Relaxed crystal structures

Sr3WO6 (P21/c), relaxed in r2SCAN:
{"group": "P2_1/n", "cell": {"a": 5.822, "b": 6.071, "c": 8.35, "beta": 89.97}, "sites": [["W", "2a", 0, 0, 0], ["Sr", "2d", 0, 0, 0.5], ["Sr", "4e", 0.5141, 0.9482, 0.2454], ["O", "4e", 0.1022, 0.0466, 0.2172], ["O", "4e", 0.7307, 0.1732, 0.0449], ["O", "4e", 0.1659, 0.2628, 0.9355]]}

SbAs3O6 (R3c), relaxed in r2SCAN:
{"group": "R3c", "cell": {"a": 12.077, "c": 7.625}, "sites": [["Sb", "6a", 0, 0, 0.136], ["As", "18b", 0.0846, 0.3153, 0.2636], ["O", "18b", 1.0463, 0.1542, 0.2823], ["O", "18b", 0.9443, 0.3023, 0.3743]]}

As2O3 (R3c), relaxed in r2SCAN:
{"group": "R3c", "cell": {"a": 11.899, "c": 7.563}, "sites": [["As", "6a", 0, 0, 0.136], ["As", "18b", 0.0833, 0.3099, 0.2411], ["O", "18b", 1.0377, 0.1434, 0.2625], ["O", "18b", 0.9417, 0.3012, 0.3493]]}

La3GaO6 (R-3), relaxed in PBEsol:
{"group": "R-3", "cell": {"a": 9.912, "c": 10.906}, "sites": [["La", "18f", 0.0426, 0.2679, 0.1967], ["Ga", "3a", 0, 0, 0], ["Ga", "3b", 0, 0, 0.5], ["O", "18f", 0.0332, 0.1958, 0.4031], ["O", "18f", 0.0276, 0.182, 0.8938]]}

BAs3O6 (P21), relaxed in r2SCAN:
{"group": "P2_1", "cell": {"a": 5.334, "b": 12.72, "c": 4.638, "beta": 86.39}, "sites": [["B", "2a", 0.928, 0.157, 0.7111], ["As", "2a", 0.1111, 0.3633, 0.7433], ["As", "2a", 0.511, 0.4079, 0.2151], ["As", "2a", 0.6261, 0.1521, 0.2587], ["O", "2a", 0.115, 0.2229, 0.79], ["O", "2a", 0.7458, 0.1164, 0.9033], ["O", "2a", 0.915, 0.1274, 0.4261], ["O", "2a", 0.4232, 0.3868, 0.8506], ["O", "2a", 0.6872, 0.2903, 0.251], ["O", "2a", 0.2088, 0.3685, 0.367]]}

SbAs3O6 (P21), relaxed in r2SCAN:
{"group": "P2_1", "cell": {"a": 5.471, "b": 13.29, "c": 4.607, "beta": 94.71}, "sites": [["Sb", "2a", 0.0867, 0.358, 0.7522], ["As", "2a", -0.0126, 0.1028, 0.7906], ["As", "2a", 0.5134, 0.4009, 0.2781], ["As", "2a", 0.5978, 0.1566, 0.2521], ["O", "2a", 0.161, 0.2138, 0.8119], ["O", "2a", 0.4277, 0.3971, 0.8988], ["O", "2a", 0.6935, 0.1465, 0.8908], ["O", "2a", 0.6885, 0.2859, 0.3205], ["O", "2a", 0.8824, 0.1026, 0.41], ["O", "2a", 0.2143, 0.3608, 0.3578]]}

SbAs3O6 (Pc), relaxed in r2SCAN:
{"group": "Pn", "cell": {"a": 8.241, "b": 4.638, "c": 9.462, "beta": 77.11}, "sites": [["Sb", "2a", 0.603, 0.5766, 0.321], ["As", "2a", 0.8818, 0.0613, 0.1979], ["As", "2a", 0.171, 0.0219, 0.3667], ["As", "2a", 0.3172, 0.525, 0.13], ["O", "2a", 0.6749, 0.1682, 0.285], ["O", "2a", 0.8305, 0.69, 0.2172], ["O", "2a", 0.2133, 0.8559, 0.1886], ["O", "2a", 0.2754, 0.3541, 0.3083], ["O", "2a", 0.9627, 0.1099, 0.3612], ["O", "2a", 0.5227, 0.6156, 0.138]]}

Sr3TeO6 (P21/c), relaxed in r2SCAN:
{"group": "P2_1/n", "cell": {"a": 5.866, "b": 6.054, "c": 8.389, "beta": 89.83}, "sites": [["Te", "2a", 0, 0, 0], ["Sr", "2d", 0, 0, 0.5], ["Sr", "4e", 0.5129, 0.953, 0.2476], ["O", "4e", 0.0965, 0.0423, 0.2184], ["O", "4e", 0.7335, 0.1779, 0.0433], ["O", "4e", 0.1707, 0.2626, 0.9399]]}

Ba3TeO6 (P21/c), relaxed in r2SCAN:
{"group": "P2_1/n", "cell": {"a": 6.242, "b": 6.226, "c": 8.799, "beta": 88.88}, "sites": [["Te", "2a", 0, 0, 0], ["Ba", "2d", 0, 0, 0.5], ["Ba", "4e", 0.5091, 0.9732, 0.2519], ["O", "4e", 0.082, 0.0242, 0.2112], ["O", "4e", 0.76, 0.1902, 0.0413], ["O", "4e", 0.1812, 0.2453, 0.9499]]}

Ba3TeO6 (P21/c), relaxed in r2SCAN:
{"group": "P2_1/c", "cell": {"a": 10.624, "b": 6.253, "c": 10.459, "beta": 107.73}, "sites": [["Ba", "4e", 0.1009, 0.0113, 0.3628], ["Ba", "4e", 0.2934, 0.5426, 0.2515], ["Ba", "4e", 0.3406, 0.0356, 0.1073], ["Te", "2a", 0, 0, 0], ["Te", "2d", 0.5, 0, 0.5], ["O", "4e", 0.107, 0.2402, 0.0988], ["O", "4e", 0.1095, 0.5121, 0.3824], ["O", "4e", 0.1133, 0.6999, 0.6236], ["O", "4e", 0.3428, 0.6565, 0.0018], ["O", "4e", 0.3851, 0.2281, 0.4037], ["O", "4e", 0.4935, 0.6382, 0.8314]]}

Ra3TeO6 (P21/c), relaxed in r2SCAN:
{"group": "P2_1/c", "cell": {"a": 10.842, "b": 6.377, "c": 10.755, "beta": 107.21}, "sites": [["Ra", "4e", 0.1003, 0.0097, 0.3619], ["Ra", "4e", 0.2895, 0.5335, 0.2469], ["Ra", "4e", 0.3458, 0.0252, 0.1047], ["Te", "2a", 0, 0, 0], ["Te", "2d", 0.5, 0, 0.5], ["O", "4e", 0.1067, 0.2296, 0.1007], ["O", "4e", 0.1094, 0.5094, 0.3857], ["O", "4e", 0.1082, 0.7038, 0.6163], ["O", "4e", 0.3405, 0.6328, 0.0061], ["O", "4e", 0.3996, 0.2348, 0.4055], ["O", "4e", 0.4869, 0.6434, 0.8366]]}

Ba3TeO6 (Cc), relaxed in r2SCAN:
{"group": "Cc", "cell": {"a": 10.618, "b": 18.636, "c": 10.612, "beta": 108.28}, "sites": [["Ba", "4a", 0, 0.0699, 0], ["Ba", "4a", 0.0542, 0.1048, 0.372], ["Ba", "4a", 0.0614, 0.2567, 0.8691], ["Ba", "4a", 0.1034, 0.4273, 0.3957], ["Ba", "4a", 0.3186, 0.2658, 0.605], ["Ba", "4a", 0.3198, 0.4092, 0.1204], ["Ba", "4a", 0.3464, 0.0896, 0.1694], ["Ba", "4a", 0.4186, 0.2254, 0.9673], ["Ba", "4a", 0.4239, 0.0812, 0.5336], ["Te", "4a", 0.2013, 0.0833, 0.7483], ["Te", "4a", 0.2036, 0.4167, 0.7561], ["Te", "4a", 0.2076, 0.2546, 0.2556], ["O", "4a", 0.0544, 0.0238, 0.7571], ["O", "4a", 0.0775, 0.1538, 0.6396], ["O", "4a", 0.0807, 0.3528, 0.6345], ["O", "4a", 0.091, 0.4145, 0.87], ["O", "4a", 0.0935, 0.1776, 0.1587], ["O", "4a", 0.1044, 0.3237, 0.1343], ["O", "4a", 0.1061, 0.2615, 0.3754], ["O", "4a", 0.1072, 0.4982, 0.6624], ["O", "4a", 0.2009, 0.0318, 0.586], ["O", "4a", 0.2017, 0.1324, 0.9114], ["O", "4a", 0.3009, 0.3343, 0.849], ["O", "4a", 0.3136, 0.416, 0.6402], ["O", "4a", 0.3158, 0.1817, 0.375], ["O", "4a", 0.3237, 0.4792, 0.8836], ["O", "4a", 0.3261, 0.2454, 0.1531], ["O", "4a", 0.3256, 0.3303, 0.3601], ["O", "4a", 0.3334, 0.0139, 0.8476], ["O", "4a", 0.3511, 0.1418, 0.7397]]}

Ba3TeO6 (I4/m), relaxed in r2SCAN:
{"group": "I4/m", "cell": {"a": 13.736, "c": 8.877}, "sites": [["Te", "2a", 0, 0, 0], ["Te", "8h", 0.4068, 0.1964, 0], ["Ba", "2b", 0, 0, 0.5], ["Ba", "8h", 0.0894, 0.2646, 0], ["Ba", "4d", 0, 0.5, 0.25], ["Ba", "16i", 0.2163, 0.1029, 0.2713], ["O", "4e", 0, 0, 0.2164], ["O", "8h", 0.1275, 0.0645, 0], ["O", "8h", 0.468, 0.3218, 0], ["O", "8h", 0.3513, 0.0697, 0], ["O", "8h", 0.5375, 0.1409, 0], ["O", "8h", 0.279, 0.2583, 0], ["O", "16i", 0.405, 0.1984, 0.2195]]}

Ba3TeO6 (P-1), relaxed in r2SCAN:
{"group": "P-1", "cell": {"a": 10.637, "b": 10.737, "c": 8.814, "alpha": 65.69, "beta": 65.8, "gamma": 79.89}, "sites": [["Te", "1a", 0, 0, 0], ["Te", "2i", 0.6008, 0.793, 0.7996], ["Te", "2i", 0.2091, 0.6019, 0.5913], ["Ba", "1b", 0, 0, 0.5], ["Ba", "2i", 0.3508, 0.181, 0.7442], ["Ba", "2i", 0.8226, 0.3508, 0.9213], ["Ba", "2i", 0.5035, 0.5032, 0.7456], ["Ba", "2i", 0.313, 0.8923, 0.1688], ["Ba", "2i", 0.3276, 0.8935, 0.6162], ["Ba", "2i", 0.1072, 0.3225, 0.0784], ["Ba", "2i", 0.1043, 0.314, 0.5313], ["O", "2i", 0.9994, 0.9519, 0.2375], ["O", "2i", 0.1915, 0.937, 0.9252], ["O", "2i", 0.0636, 0.1862, 0.9176], ["O", "2i", 0.7756, 0.879, 0.7071], ["O", "2i", 0.4281, 0.707, 0.889], ["O", "2i", 0.6972, 0.6185, 0.8154], ["O", "2i", 0.514, 0.9722, 0.7758], ["O", "2i", 0.581, 0.7628, 0.0412], ["O", "2i", 0.6198, 0.8295, 0.555], ["O", "2i", 0.1243, 0.7765, 0.5888], ["O", "2i", 0.2932, 0.4292, 0.5913], ["O", "2i", 0.3885, 0.6893, 0.4702], ["O", "2i", 0.0256, 0.5221, 0.7068], ["O", "2i", 0.212, 0.565, 0.825], ["O", "2i", 0.2, 0.6408, 0.3591]]}
